Relaxed point defects in Ca2Sn2O5Cl2 (I4/mmm)

Each is one defect in a periodic cell, named by the atoms that it adds and removes. Nearby atoms may have rearranged, and its site needn't be the most stable one. Unless it was free, the lattice is the bulk crystal's, which may come from another functional.

Sn in place of one O atom (Ca18Cl18O44Sn19, charge +4), loosely relaxed in r2SCAN+rVV10:
99
Lattice="11.5494 0 0 0 11.5494 0 5.7747 5.7747 12.2502" pbc="T T T"
O 8.081 0.343 0.047
O 3.848 3.603 0.037
O 3.545 11.44 0.031
O 7.932 3.463 0.05
O 3.937 7.553 0.072
O 7.877 7.671 0.07
O 11.556 8.107 0.054
Sn 9.706 1.799 0.222
Sn 11.597 4.114 1.771
Sn 11.648 11.205 1.777
Sn 3.805 3.799 1.937
Sn 11.528 7.671 1.929
Sn 3.817 11.556 1.923
Sn 7.657 3.834 1.958
Sn 3.82 7.687 1.973
Sn 7.741 7.681 1.974
Sn 7.696 11.557 1.987
O 9.862 12.075 2.163
O 9.786 3.5 2.348
O 1.789 3.567 2.528
O 5.769 11.496 2.52
O 5.747 3.859 2.59
O 3.739 5.716 2.627
O 7.803 5.709 2.612
O 1.892 7.708 2.649
O 5.799 7.697 2.615
O 3.779 9.644 2.638
O 7.886 9.672 2.59
O 1.825 11.692 2.578
O 3.865 1.894 2.689
O 7.684 1.919 2.668
O 11.541 5.824 2.727
O 9.632 7.648 2.711
O 11.466 9.533 2.744
Ca 5.747 5.761 4.031
Ca 5.754 9.61 4.037
Ca 5.751 13.469 4.084
Ca 9.634 5.804 4.195
Ca 13.48 5.8 4.159
Ca 13.492 9.582 4.157
Ca 2.031 13.453 4.226
Ca 9.553 13.509 4.183
Ca 9.629 9.471 4.261
Cl 11.484 11.633 4.927
Cl 11.541 3.762 4.999
Cl 7.728 3.872 5.05
Cl 7.768 11.512 4.97
Cl 3.832 3.865 5.109
Cl 3.859 7.686 5.123
Cl 7.668 7.673 5.121
Cl 3.858 11.515 5.104
Cl 11.587 7.676 5.209
Cl 5.809 9.649 7.145
Cl 5.823 13.469 7.085
Cl 9.684 5.733 7.156
Cl 13.465 5.732 7.21
Cl 5.787 5.766 7.178
Cl 9.672 9.659 7.151
Cl 13.457 9.671 7.172
Cl 9.652 13.46 7.158
Cl 13.463 13.461 7.175
Ca 3.881 7.725 8.235
Ca 7.744 7.718 8.228
Ca 7.751 15.351 8.25
Ca 11.56 7.701 8.288
Ca 7.743 11.585 8.273
Ca 11.563 11.561 8.334
Ca 15.414 11.572 8.258
Ca 11.561 15.384 8.327
Ca 15.417 15.371 8.257
O 7.743 5.764 9.599
O 7.736 9.64 9.637
O 5.793 11.598 9.613
O 5.801 15.369 9.633
O 15.433 5.799 9.69
O 5.812 7.723 9.705
O 9.636 7.694 9.674
O 13.524 7.703 9.683
O 11.57 9.612 9.742
O 15.424 9.628 9.695
O 9.655 11.549 9.723
O 7.724 13.474 9.736
O 11.583 13.482 9.74
O 15.415 13.476 9.695
O 9.652 15.398 9.716
O 11.568 5.785 9.796
O 13.495 11.544 9.752
O 13.506 15.406 9.756
Sn 5.845 5.744 10.212
Sn 13.503 5.777 10.331
Sn 5.824 9.683 10.284
Sn 9.619 5.78 10.38
Sn 9.629 9.619 10.379
Sn 13.491 9.629 10.363
Sn 5.791 13.474 10.397
Sn 9.645 13.477 10.411
Sn 13.507 13.471 10.407
O 17.205 5.932 12.175
O 5.932 10.25 12.152

Sn in place of one O atom (Ca18Cl18O44Sn19, charge +6), loosely relaxed in r2SCAN+rVV10:
99
Lattice="11.5494 0 0 0 11.5494 0 5.7747 5.7747 12.2502" pbc="T T T"
O 3.317 11.567 0.049
O 8.274 0.53 0.069
O 8.112 7.61 0.109
O 3.603 7.782 0.1
O 11.559 6.673 0.258
Sn 9.715 2.057 0.526
Sn 11.604 4.556 1.411
Sn 11.697 11.403 1.703
Sn 3.792 3.903 1.852
Sn 7.625 3.933 1.903
Sn 3.802 11.631 1.909
O 9.876 3.536 2.049
Sn 7.758 7.742 1.981
Sn 11.506 7.671 2.025
Sn 3.807 7.759 1.993
Sn 7.677 11.64 1.969
O 1.738 3.794 2.151
O 9.963 12.301 2.194
O 11.352 9.633 2.377
O 7.912 9.765 2.526
O 5.755 11.613 2.457
O 3.803 2.003 2.626
O 7.753 2.016 2.569
O 5.744 3.921 2.552
O 3.754 5.8 2.628
O 7.848 5.76 2.598
O 5.815 7.769 2.577
O 3.79 9.718 2.65
O 1.83 11.745 2.605
O 1.86 7.789 2.693
O 9.619 7.723 2.793
O 11.469 5.836 2.881
Ca 5.726 2.017 4.043
Ca 5.741 5.802 4.029
Ca 5.749 9.688 4.027
Ca 2.005 1.999 4.172
Ca 9.592 2.042 4.22
Ca 13.468 5.829 4.178
Ca 9.625 9.563 4.247
Ca 13.505 9.67 4.172
Ca 9.618 5.873 4.314
Cl 7.762 11.61 4.888
Cl 11.474 11.635 4.899
Cl 11.562 3.753 4.994
Cl 7.74 3.888 4.993
Cl 3.804 3.892 5.057
Cl 3.884 7.72 5.113
Cl 7.631 7.724 5.114
Cl 3.868 11.617 5.071
Cl 11.581 7.782 5.185
Cl 5.848 9.681 7.14
Cl 13.464 9.68 7.134
Cl 5.805 5.571 7.212
Cl 9.693 5.686 7.198
Cl 13.437 5.669 7.207
Cl 9.639 9.655 7.161
Cl 5.827 13.483 7.176
Cl 9.638 13.455 7.204
Cl 13.478 13.463 7.238
Ca 3.842 7.618 8.095
Ca 7.786 7.633 8.186
Ca 15.416 11.551 8.239
Ca 11.564 7.626 8.274
Ca 7.753 11.543 8.312
Ca 11.576 11.55 8.334
Ca 7.712 15.276 8.4
Ca 11.574 15.346 8.413
Ca 15.443 15.288 8.365
O 5.791 7.626 9.471
O 13.527 7.631 9.637
O 15.396 9.529 9.554
O 7.715 5.728 9.651
O 15.447 5.734 9.659
O 9.659 7.631 9.682
O 7.755 9.557 9.719
O 11.599 9.559 9.661
O 5.784 11.464 9.679
O 9.669 11.51 9.732
O 13.516 11.501 9.788
O 7.683 13.373 9.828
O 15.469 13.396 9.787
O 9.632 15.346 9.765
O 11.587 5.718 9.938
O 11.596 13.441 9.85
O 13.546 15.364 9.853
Sn 5.79 9.52 10.087
O 5.814 15.295 10.177
Sn 5.816 5.76 10.253
Sn 13.509 9.555 10.265
Sn 9.607 5.73 10.426
Sn 13.552 5.758 10.371
Sn 9.681 9.563 10.356
Sn 9.642 13.415 10.457
Sn 13.533 13.416 10.465
Sn 5.796 13.276 10.569
O 16.967 9.18 12.064
O 17.037 6.418 12.176
O 13.928 9.167 12.248
O 10.052 9.614 12.248

Sn in place of one O atom (Ca18Cl18O44Sn19, charge +3, atomic moments summing to 0.8 μB), loosely relaxed in r2SCAN+rVV10:
99
Lattice="11.5494 0 0 0 11.5494 0 5.7747 5.7747 12.2502" pbc="T T T"
O 4.285 0.021 0.016
O 3.818 3.72 0.032
O 7.777 4.028 0.03
O 11.495 4.185 0.027
O 3.862 7.594 0.023
O 7.93 8.016 0.009
Sn 9.425 9.488 0.5
Sn 11.701 11.583 1.488
Sn 3.857 3.838 1.941
Sn 7.735 3.844 1.935
Sn 11.526 3.851 1.913
Sn 3.849 7.668 1.934
Sn 11.648 7.661 1.904
Sn 3.89 11.57 1.896
Sn 7.572 11.58 1.872
Sn 7.579 7.609 1.974
O 9.637 11.177 1.963
O 9.61 8.043 2.138
O 11.442 1.844 2.408
O 7.63 9.608 2.406
O 11.671 9.66 2.382
O 1.952 11.602 2.433
O 7.818 1.885 2.516
O 3.867 1.935 2.638
O 1.882 3.831 2.601
O 5.824 3.837 2.612
O 3.851 5.736 2.633
O 7.798 5.767 2.636
O 11.457 5.806 2.608
O 1.956 7.646 2.601
O 5.73 7.633 2.648
O 3.865 9.624 2.552
O 9.638 3.839 2.676
O 5.759 11.587 2.671
Ca 9.698 9.68 3.927
Ca 1.902 1.892 3.971
Ca 1.929 9.673 3.951
Ca 5.764 1.947 4.086
Ca 9.674 1.945 4.054
Ca 1.938 5.742 4.062
Ca 5.749 5.723 4.115
Ca 5.738 9.622 4.055
Ca 9.644 5.684 4.167
Cl 7.81 7.756 4.913
Cl 11.487 7.754 4.948
Cl 7.819 11.524 4.929
Cl 11.515 11.546 4.991
Cl 3.841 3.836 5.142
Cl 7.713 3.811 5.109
Cl 11.574 3.814 5.107
Cl 3.837 7.715 5.088
Cl 3.824 11.537 5.089
Cl 5.835 9.6 7.149
Cl 5.839 5.829 7.157
Cl 9.605 5.801 7.153
Cl 13.501 5.826 7.177
Cl 9.626 9.617 7.154
Cl 13.463 9.605 7.163
Cl 13.468 13.443 7.161
Cl 5.826 13.469 7.167
Cl 9.623 13.463 7.166
Ca 3.915 3.898 8.239
Ca 11.551 11.531 8.241
Ca 15.415 11.541 8.214
Ca 11.545 15.391 8.21
Ca 11.557 7.735 8.262
Ca 15.454 7.688 8.321
Ca 7.73 11.539 8.271
Ca 7.709 15.447 8.318
Ca 7.697 7.69 8.363
O 11.572 5.773 9.617
O 13.503 15.396 9.603
O 9.652 7.703 9.685
O 7.705 9.634 9.709
O 11.576 9.637 9.704
O 15.42 9.632 9.66
O 5.783 11.572 9.672
O 9.641 11.552 9.684
O 13.504 11.561 9.685
O 7.715 13.488 9.718
O 11.562 13.478 9.695
O 15.419 13.509 9.655
O 5.798 15.448 9.746
O 9.65 15.407 9.692
O 15.447 5.766 9.801
O 5.786 7.69 9.847
O 13.497 7.7 9.762
O 7.72 5.783 9.85
Sn 13.469 5.758 10.279
Sn 5.791 13.486 10.301
Sn 13.484 13.479 10.261
Sn 9.684 5.784 10.375
Sn 9.644 9.631 10.368
Sn 13.501 9.643 10.361
Sn 5.782 9.659 10.378
Sn 9.644 13.476 10.355
Sn 5.812 5.782 10.617
O 17.027 13.83 12.24
O 13.596 16.844 12.213

Sn in place of one O atom (Ca18Cl18O44Sn19, charge +1, atomic moments summing to 0.9 μB), loosely relaxed in r2SCAN+rVV10:
99
Lattice="11.5494 0 0 0 11.5494 0 5.7747 5.7747 12.2502" pbc="T T T"
O 3.951 0.012 0.015
O 3.905 3.869 0.021
O 7.73 4.05 0.012
O 11.545 4.148 0.011
O 3.843 7.615 0.009
Sn 9.632 9.311 0.23
Sn 11.647 11.598 1.593
Sn 3.87 3.872 1.937
Sn 7.719 3.872 1.923
Sn 11.553 3.865 1.915
Sn 3.864 7.681 1.927
Sn 11.662 7.655 1.949
Sn 3.864 11.567 1.931
Sn 7.651 11.577 1.917
Sn 7.616 7.664 1.96
O 9.629 8.014 2.098
O 7.696 1.941 2.549
O 11.568 1.94 2.538
O 7.637 9.621 2.544
O 11.636 9.613 2.498
O 9.623 11.505 2.45
O 3.874 1.96 2.608
O 9.632 3.833 2.621
O 1.925 3.896 2.599
O 5.812 3.896 2.619
O 3.872 5.77 2.647
O 7.801 5.797 2.629
O 11.472 5.792 2.648
O 1.978 7.643 2.627
O 5.754 7.652 2.625
O 3.871 9.613 2.575
O 1.964 11.574 2.594
O 5.764 11.575 2.644
Ca 9.67 1.861 3.936
Ca 9.678 9.697 3.915
Ca 1.917 1.917 3.981
Ca 5.78 1.95 4.043
Ca 1.93 9.673 3.989
Ca 1.958 5.749 4.088
Ca 5.772 5.752 4.103
Ca 5.76 9.641 4.053
Ca 9.639 5.653 4.158
Cl 7.81 7.723 4.957
Cl 11.483 7.719 4.99
Cl 3.853 3.84 5.143
Cl 7.716 3.813 5.114
Cl 11.571 3.817 5.128
Cl 3.856 7.715 5.11
Cl 7.739 11.548 5.065
Cl 11.548 11.545 5.096
Cl 3.856 11.555 5.129
Cl 5.823 5.808 7.116
Cl 9.632 5.787 7.133
Cl 13.466 5.809 7.14
Cl 5.822 9.59 7.125
Cl 9.629 9.591 7.144
Cl 13.472 9.589 7.143
Cl 5.796 13.463 7.164
Cl 9.635 13.471 7.154
Cl 13.492 13.467 7.184
Ca 7.742 11.517 8.208
Ca 11.542 11.521 8.191
Ca 15.411 11.525 8.202
Ca 11.543 15.397 8.216
Ca 7.694 7.683 8.323
Ca 11.555 7.715 8.257
Ca 15.441 7.679 8.3
Ca 3.9 15.435 8.26
Ca 7.706 15.428 8.273
O 11.557 5.769 9.636
O 5.79 11.538 9.613
O 9.65 11.54 9.648
O 13.483 11.546 9.635
O 13.481 15.386 9.64
O 7.726 5.77 9.692
O 15.403 5.764 9.687
O 5.785 7.709 9.734
O 9.651 7.705 9.684
O 13.479 7.708 9.722
O 7.718 9.634 9.69
O 11.57 9.633 9.667
O 15.407 9.638 9.664
O 7.737 13.445 9.659
O 11.551 13.457 9.662
O 15.412 13.483 9.711
O 5.801 15.38 9.672
O 9.647 15.385 9.68
Sn 9.642 5.771 10.347
Sn 13.47 5.77 10.314
Sn 13.487 9.638 10.346
Sn 5.825 13.443 10.266
Sn 9.643 13.456 10.336
Sn 13.46 13.453 10.259
Sn 5.786 9.632 10.354
Sn 9.646 9.629 10.351
Sn 5.807 5.771 10.61
O 17.15 13.61 12.234
O 13.688 13.69 12.235
O 13.464 17.064 12.245

Sn in place of one O atom (Ca18Cl18O44Sn19, charge +5, atomic moments summing to 0.8 μB), loosely relaxed in r2SCAN+rVV10:
99
Lattice="11.5494 0 0 0 11.5494 0 5.7747 5.7747 12.2502" pbc="T T T"
O 8.094 3.431 0.041
O 3.853 3.776 0.038
O 3.442 11.537 0.047
O 8.126 0.43 0.05
O 11.548 7.17 0.08
O 3.778 7.695 0.083
O 7.973 7.859 0.082
Sn 9.7 1.954 0.378
Sn 11.65 4.19 1.704
Sn 11.674 11.343 1.767
Sn 3.823 3.84 1.942
Sn 11.524 7.679 1.944
Sn 3.819 11.585 1.927
Sn 7.651 3.856 1.959
Sn 3.818 7.709 1.986
Sn 7.76 7.714 1.974
Sn 7.676 11.567 1.967
O 9.862 3.328 2.134
O 9.86 12.14 2.158
O 1.816 3.651 2.494
O 5.761 11.517 2.51
O 7.677 1.941 2.641
O 5.759 3.91 2.577
O 7.893 5.722 2.568
O 5.818 7.706 2.602
O 11.461 9.594 2.559
O 3.774 9.666 2.645
O 7.886 9.705 2.605
O 1.844 11.749 2.601
O 3.879 1.935 2.679
O 3.757 5.755 2.65
O 11.482 5.816 2.742
O 1.875 7.717 2.674
O 9.641 7.707 2.748
Ca 5.758 9.638 4.042
Ca 5.755 1.94 4.095
Ca 5.753 5.788 4.056
Ca 13.486 9.618 4.142
Ca 13.476 5.809 4.171
Ca 9.639 9.532 4.24
Ca 2.048 13.493 4.24
Ca 9.546 13.504 4.207
Ca 9.638 5.878 4.265
Cl 11.51 3.749 4.944
Cl 11.481 11.638 4.892
Cl 7.762 3.889 4.997
Cl 7.76 11.548 4.989
Cl 3.842 3.876 5.104
Cl 3.867 7.708 5.126
Cl 7.665 7.7 5.121
Cl 3.866 11.549 5.107
Cl 11.587 7.73 5.184
Cl 5.826 9.674 7.133
Cl 5.832 13.498 7.137
Cl 5.813 5.683 7.166
Cl 9.691 5.725 7.173
Cl 13.437 5.711 7.178
Cl 9.679 9.669 7.162
Cl 13.444 9.694 7.16
Cl 9.659 13.476 7.173
Cl 13.454 13.469 7.191
Ca 3.855 7.688 8.145
Ca 7.769 7.692 8.192
Ca 15.412 11.57 8.247
Ca 11.564 7.684 8.288
Ca 7.75 11.577 8.276
Ca 7.734 15.352 8.319
Ca 15.434 15.365 8.293
Ca 11.576 11.57 8.356
Ca 11.567 15.384 8.368
O 5.8 7.699 9.534
O 7.73 5.778 9.636
O 13.518 7.684 9.646
O 15.413 9.592 9.624
O 15.435 5.793 9.652
O 9.649 7.687 9.679
O 7.744 9.615 9.667
O 5.792 11.535 9.657
O 9.658 11.546 9.724
O 7.71 13.454 9.74
O 15.435 13.461 9.697
O 9.64 15.395 9.74
O 11.574 5.772 9.849
O 11.586 9.606 9.754
O 13.513 11.54 9.805
O 11.591 13.478 9.791
O 13.526 15.407 9.766
O 5.799 15.375 9.864
Sn 5.824 5.801 10.223
Sn 5.811 9.608 10.177
Sn 13.525 5.781 10.34
Sn 13.512 9.598 10.319
Sn 9.616 5.777 10.403
Sn 9.645 9.61 10.369
Sn 5.793 13.417 10.427
Sn 9.64 13.467 10.421
Sn 13.525 13.477 10.427
O 17.115 6.249 12.19
O 17.094 9.22 12.154

Sn in place of one Cl atom (Ca18Cl17O45Sn19, charge +1), loosely relaxed in r2SCAN+rVV10:
99
Lattice="11.5494 0 0 0 11.5494 0 5.7747 5.7747 12.2502" pbc="T T T"
O 11.549 0.069 0.027
O 3.817 3.78 0
O 3.806 7.722 0.015
O 7.761 7.726 0.013
Sn 3.87 3.844 1.907
Sn 7.689 3.843 1.898
Sn 11.552 3.81 1.886
Sn 11.551 7.63 1.878
Sn 3.868 7.667 1.917
Sn 7.69 7.666 1.915
Sn 3.866 11.545 1.892
Sn 7.705 11.543 1.89
Sn 11.554 11.525 1.946
O 1.933 3.838 2.546
O 9.621 3.839 2.546
O 1.933 7.634 2.546
O 3.875 9.608 2.54
O 7.689 9.607 2.542
O 11.55 9.565 2.519
O 3.881 1.919 2.573
O 7.684 1.918 2.564
O 5.78 3.841 2.585
O 11.552 5.723 2.586
O 3.867 5.754 2.596
O 7.69 5.752 2.589
O 9.622 7.633 2.556
O 5.779 7.676 2.605
O 1.942 11.543 2.606
O 5.786 11.537 2.584
O 9.624 11.54 2.638
O 11.552 1.901 2.673
Ca 2.014 1.982 3.931
Ca 9.544 1.991 3.939
Ca 1.971 9.526 3.862
Ca 9.585 9.514 3.874
Ca 5.783 1.917 4.007
Ca 1.927 5.741 4
Ca 9.625 5.74 4
Ca 5.78 5.756 4.026
Ca 5.781 9.617 3.997
Cl 7.696 3.848 5.089
Cl 11.543 3.774 5.121
Cl 3.855 3.851 5.09
Cl 3.832 7.709 5.103
Cl 7.707 7.699 5.099
Cl 11.552 7.671 5.068
Cl 3.809 11.543 5.092
Cl 7.765 11.553 5.11
Sn 11.564 11.333 5.761
Cl 9.758 9.722 7.001
Cl 13.314 9.754 6.981
Cl 5.773 5.774 7.109
Cl 9.624 5.785 7.135
Cl 13.464 5.784 7.125
Cl 5.772 9.644 7.112
Cl 5.772 13.485 7.139
Cl 13.484 13.487 7.148
Cl 9.589 13.513 7.21
Ca 7.675 3.885 8.233
Ca 15.408 3.882 8.219
Ca 3.882 7.677 8.194
Ca 7.664 7.685 8.199
Ca 11.536 7.689 8.225
Ca 7.68 11.591 8.244
Ca 15.405 11.594 8.233
Ca 11.539 15.429 8.255
Ca 11.534 11.635 8.668
O 15.404 5.803 9.643
O 5.767 7.71 9.632
O 9.604 7.724 9.58
O 13.482 7.726 9.567
O 7.697 9.627 9.586
O 15.386 9.627 9.569
O 5.764 11.558 9.647
O 15.402 13.507 9.629
O 13.486 15.433 9.637
O 7.681 5.806 9.658
O 11.546 5.807 9.668
O 11.541 9.6 9.715
O 13.524 11.573 9.75
O 7.677 13.508 9.651
O 5.764 15.428 9.675
O 9.599 15.44 9.657
O 9.559 11.571 9.765
O 11.543 13.574 9.795
Sn 9.607 5.812 10.315
Sn 13.482 5.809 10.307
Sn 5.765 9.63 10.293
Sn 13.498 9.611 10.339
Sn 5.762 13.493 10.317
Sn 5.765 5.798 10.362
Sn 9.586 9.608 10.351
Sn 9.572 13.541 10.365
Sn 13.513 13.537 10.363
O 13.557 5.833 12.225
O 9.623 5.858 12.23
O 13.493 9.561 12.24
O 17.302 9.554 12.215
O 17.291 13.374 12.221

Sn in place of one Cl atom (Ca18Cl17O45Sn19, charge +3), loosely relaxed in r2SCAN+rVV10:
99
Lattice="11.5494 0 0 0 11.5494 0 5.7747 5.7747 12.2502" pbc="T T T"
O 3.815 3.839 0.017
O 7.71 3.825 0.02
O 3.822 7.734 0.018
O 7.712 7.738 0.02
O 0.034 11.542 0.003
Sn 3.874 3.876 1.922
Sn 7.672 3.875 1.926
Sn 11.546 3.855 1.883
Sn 3.874 7.674 1.923
Sn 7.672 7.675 1.925
Sn 11.546 7.699 1.884
Sn 3.851 11.551 1.884
Sn 7.697 11.551 1.885
Sn 11.548 11.553 1.905
O 3.873 1.931 2.546
O 7.671 1.93 2.549
O 1.927 3.878 2.542
O 9.617 3.877 2.546
O 1.927 7.674 2.543
O 9.617 7.674 2.548
O 3.873 9.621 2.543
O 7.672 9.622 2.546
O 5.772 3.863 2.648
O 3.862 5.775 2.647
O 7.683 5.775 2.646
O 11.546 5.777 2.568
O 5.772 7.687 2.647
O 5.774 11.55 2.566
O 11.547 1.917 2.655
O 11.547 9.638 2.652
O 1.912 11.551 2.655
O 9.636 11.551 2.659
Ca 2.02 2.025 3.882
Ca 9.525 2.024 3.885
Ca 2.019 9.528 3.879
Ca 9.525 9.529 3.883
Ca 5.771 1.909 4.008
Ca 1.907 5.774 4.006
Ca 9.637 5.774 4.009
Ca 5.772 9.64 4.008
Ca 5.773 5.776 4.08
Cl 11.546 3.816 5.089
Cl 11.547 7.74 5.089
Cl 3.809 11.548 5.088
Cl 7.731 11.549 5.091
Cl 3.797 3.802 5.155
Cl 7.743 3.803 5.155
Cl 3.796 7.748 5.154
Cl 7.744 7.747 5.155
Sn 11.55 11.546 5.753
Cl 9.892 9.89 6.989
Cl 13.205 9.889 6.992
Cl 9.894 13.202 6.984
Cl 13.205 13.203 6.987
Cl 5.773 5.772 7.087
Cl 9.649 5.772 7.129
Cl 13.45 5.772 7.128
Cl 5.773 9.645 7.128
Cl 5.773 13.449 7.128
Ca 3.895 3.897 8.198
Ca 7.654 3.895 8.198
Ca 3.895 7.654 8.197
Ca 7.655 7.655 8.197
Ca 11.55 7.655 8.253
Ca 7.657 11.548 8.252
Ca 15.438 11.547 8.25
Ca 11.549 15.438 8.253
Ca 11.55 11.548 8.787
O 7.684 5.774 9.627
O 15.413 5.775 9.628
O 5.774 7.684 9.627
O 9.603 7.7 9.568
O 13.496 7.7 9.572
O 7.7 9.602 9.571
O 15.397 9.602 9.57
O 7.701 13.495 9.571
O 15.397 13.495 9.566
O 5.775 15.412 9.63
O 9.602 15.397 9.57
O 13.497 15.399 9.572
O 11.549 5.772 9.7
O 5.773 11.547 9.695
O 11.55 9.551 9.768
O 9.553 11.549 9.767
O 13.546 11.549 9.77
O 11.55 13.545 9.766
Sn 5.773 5.774 10.344
Sn 9.599 5.774 10.304
Sn 13.498 5.775 10.309
Sn 5.774 9.599 10.305
Sn 5.774 13.496 10.303
Sn 9.574 9.572 10.37
Sn 13.526 9.573 10.372
Sn 9.575 13.525 10.37
Sn 13.527 13.526 10.372
O 9.525 5.795 12.219
O 13.639 5.787 12.222
O 17.303 9.486 12.219
O 17.3 13.58 12.219

Sn in place of one Cl atom (Ca18Cl17O45Sn19, charge +2, atomic moments summing to 0.6 μB), loosely relaxed in r2SCAN+rVV10:
99
Lattice="11.5494 0 0 0 11.5494 0 5.7747 5.7747 12.2502" pbc="T T T"
O 3.771 3.799 0.018
O 7.735 3.798 0.015
O 3.771 7.785 0.019
O 7.751 7.775 0.017
Sn 11.548 3.845 1.886
Sn 3.867 3.862 1.92
Sn 7.686 3.862 1.919
Sn 3.867 7.681 1.918
Sn 7.686 7.682 1.919
Sn 11.547 7.693 1.884
Sn 11.551 11.549 1.897
Sn 3.856 11.55 1.884
Sn 7.704 11.55 1.885
O 1.926 7.672 2.548
O 3.875 9.622 2.549
O 3.874 1.925 2.559
O 7.683 1.925 2.559
O 11.548 1.913 2.638
O 1.926 3.865 2.551
O 5.776 3.856 2.61
O 9.623 3.864 2.558
O 3.86 5.773 2.611
O 7.691 5.773 2.609
O 11.548 5.769 2.565
O 5.776 7.688 2.612
O 9.622 7.674 2.559
O 7.682 9.623 2.551
O 11.547 9.628 2.613
O 1.921 11.55 2.615
O 5.78 11.549 2.564
O 9.637 11.549 2.637
Ca 2.005 1.998 3.899
Ca 9.546 2.002 3.916
Ca 2.002 9.545 3.877
Ca 9.549 9.542 3.896
Ca 5.777 1.913 4.004
Ca 1.913 5.77 4
Ca 5.776 5.773 4.047
Ca 9.634 5.77 4.004
Ca 5.777 9.634 4.001
Cl 3.825 3.829 5.113
Cl 7.714 3.834 5.109
Cl 11.548 3.8 5.092
Cl 3.821 7.726 5.115
Cl 7.717 7.721 5.114
Cl 11.551 7.742 5.083
Cl 3.806 11.544 5.084
Cl 7.749 11.547 5.093
Sn 11.615 11.476 5.862
Cl 9.769 9.753 7.044
Cl 13.315 9.781 7.02
Cl 13.344 13.328 7.044
Cl 5.774 5.772 7.09
Cl 9.645 5.776 7.122
Cl 13.451 5.774 7.12
Cl 5.772 9.645 7.122
Cl 9.723 13.373 7.091
Cl 5.771 13.452 7.122
Ca 3.876 3.88 8.187
Ca 7.675 3.872 8.187
Ca 3.884 7.664 8.19
Ca 7.669 7.672 8.188
Ca 11.541 7.673 8.249
Ca 7.679 11.558 8.25
Ca 15.425 11.556 8.25
Ca 11.54 15.42 8.248
Ca 11.53 11.57 8.765
O 7.686 5.776 9.62
O 15.408 5.776 9.621
O 5.773 7.689 9.621
O 9.602 7.701 9.588
O 13.492 7.704 9.58
O 7.696 9.606 9.588
O 15.395 9.606 9.58
O 7.691 13.497 9.602
O 15.398 13.496 9.587
O 5.771 15.411 9.621
O 9.6 15.408 9.599
O 13.493 15.404 9.587
O 11.548 5.777 9.685
O 5.772 11.549 9.684
O 11.545 9.563 9.774
O 9.549 11.553 9.797
O 13.535 11.553 9.776
O 11.546 13.551 9.796
Sn 5.773 5.774 10.327
Sn 9.6 5.779 10.305
Sn 13.492 5.778 10.303
Sn 5.772 9.605 10.303
Sn 5.77 13.497 10.306
Sn 9.574 9.577 10.373
Sn 13.518 9.58 10.37
Sn 9.57 13.531 10.375
Sn 13.523 13.527 10.372
O 9.562 5.808 12.22
O 13.613 5.797 12.219
O 17.292 9.501 12.219
O 17.288 13.547 12.22
O 5.803 17.314 12.239

Sn in place of one Ca atom (Ca17Cl18O45Sn19, charge +2), loosely relaxed in r2SCAN+rVV10:
99
Lattice="11.5494 0 0 0 11.5494 0 5.7747 5.7747 12.2502" pbc="T T T"
O 3.914 3.919 0.055
O 7.632 3.918 0.055
O 3.916 7.635 0.054
O 7.628 7.63 0.054
Sn 11.55 3.869 1.896
Sn 11.548 7.685 1.895
Sn 3.866 11.553 1.895
Sn 7.682 11.55 1.895
Sn 11.549 11.552 1.894
Sn 3.86 3.863 1.981
Sn 7.688 3.862 1.981
Sn 3.859 7.691 1.98
Sn 7.685 7.688 1.98
O 11.549 1.941 2.528
O 11.548 9.612 2.526
O 1.938 11.552 2.528
O 9.609 11.551 2.526
O 3.86 1.925 2.597
O 7.687 1.923 2.595
O 1.922 3.863 2.597
O 9.626 3.862 2.595
O 11.548 5.777 2.608
O 1.921 7.69 2.594
O 9.624 7.689 2.593
O 3.859 9.629 2.595
O 7.686 9.627 2.593
O 5.774 11.551 2.608
O 5.773 3.861 2.687
O 3.858 5.777 2.687
O 7.688 5.775 2.688
O 5.772 7.691 2.687
Ca 1.907 1.909 3.961
Ca 5.775 1.904 4.041
Ca 9.641 1.908 3.959
Ca 9.646 5.777 4.042
Ca 13.451 5.778 4.042
Ca 1.906 9.643 3.958
Ca 5.774 9.648 4.041
Ca 9.64 9.642 3.956
Ca 5.773 5.776 4.106
Cl 11.547 11.55 4.917
Cl 11.547 3.821 5.141
Cl 11.548 7.734 5.14
Cl 3.817 11.55 5.14
Cl 7.73 11.551 5.14
Cl 3.776 3.78 5.192
Cl 7.772 3.779 5.193
Cl 3.775 7.776 5.194
Cl 7.772 7.775 5.194
Cl 5.776 5.773 7.14
Cl 9.632 5.775 7.17
Cl 13.472 5.775 7.17
Cl 5.778 9.629 7.171
Cl 9.859 9.854 7.234
Cl 13.245 9.853 7.234
Cl 9.857 13.241 7.232
Cl 13.249 13.244 7.232
Cl 5.777 13.469 7.17
Ca 11.549 3.857 8.184
Ca 7.695 7.693 8.221
Ca 11.55 7.686 8.186
Ca 15.406 7.694 8.221
Ca 3.861 11.547 8.184
Ca 7.69 11.548 8.185
Ca 7.695 15.404 8.22
Ca 15.406 15.403 8.22
Sn 11.552 11.548 8.664
O 7.713 5.774 9.641
O 11.551 5.772 9.61
O 15.389 5.774 9.642
O 5.777 7.71 9.642
O 9.657 7.716 9.643
O 13.445 7.716 9.644
O 7.72 9.653 9.643
O 15.384 9.653 9.644
O 5.776 11.548 9.611
O 7.719 13.442 9.643
O 15.383 13.442 9.642
O 5.777 15.387 9.641
O 9.655 15.38 9.643
O 13.446 15.38 9.642
O 11.552 9.714 9.707
O 9.717 11.548 9.706
O 13.387 11.548 9.705
O 11.551 13.384 9.703
Sn 5.776 5.774 10.318
Sn 9.639 5.774 10.312
Sn 13.463 5.773 10.312
Sn 5.777 9.636 10.313
Sn 5.776 13.46 10.312
Sn 9.58 9.576 10.411
Sn 13.524 9.577 10.411
Sn 9.581 13.52 10.41
Sn 13.522 13.52 10.409
O 5.776 5.778 12.225
O 9.688 5.775 12.224
O 13.405 5.773 12.223
O 5.776 9.692 12.224
O 5.774 13.409 12.223
